Relaxed point defects in MgSiN2 (R-3m)

Each is one defect in a periodic cell, named by the atoms that it adds and removes. Nearby atoms may have rearranged, and its site needn't be the most stable one. Unless it was free, the lattice is the bulk crystal's, which may come from another functional.

One interstitial H atom (HMg6N12Si6, net moment 1 μB), relaxed in r2SCAN with the lattice free:
25
Lattice="4.2412 2.5297 -0.0407 1.4151 1.0045 -9.7649 -14.1387 -3.5342 9.8068" pbc="T T T"
N -1.407 0.854 -6.274
Mg 0.001 1.737 -4.936
N -2.827 0.06 -3.467
N 4.236 2.589 -3.507
Si -4.233 0.89 -2.469
Si -1.409 0.899 -2.46
Si 1.402 0.89 -2.466
N 0.007 1.719 -1.464
N -7.073 -0.809 -1.426
N 2.827 1.724 -1.437
Mg -2.83 0.04 -0.037
Mg 0.004 0.038 -0.036
Mg -5.655 0.1 -0.049
N -1.414 1.134 1.251
N -11.4 -1.799 1.45
N -4.151 0.731 1.406
H -1.412 -0.013 1.541
Si -7.115 -0.869 2.388
Si -4.196 -0.868 2.386
Si -9.897 -1.117 2.659
N -12.73 -2.682 3.534
N -5.655 -0.129 3.504
Mg -11.338 -1.807 4.928
Mg -8.455 -1.808 4.927
N -7.065 -0.938 6.304
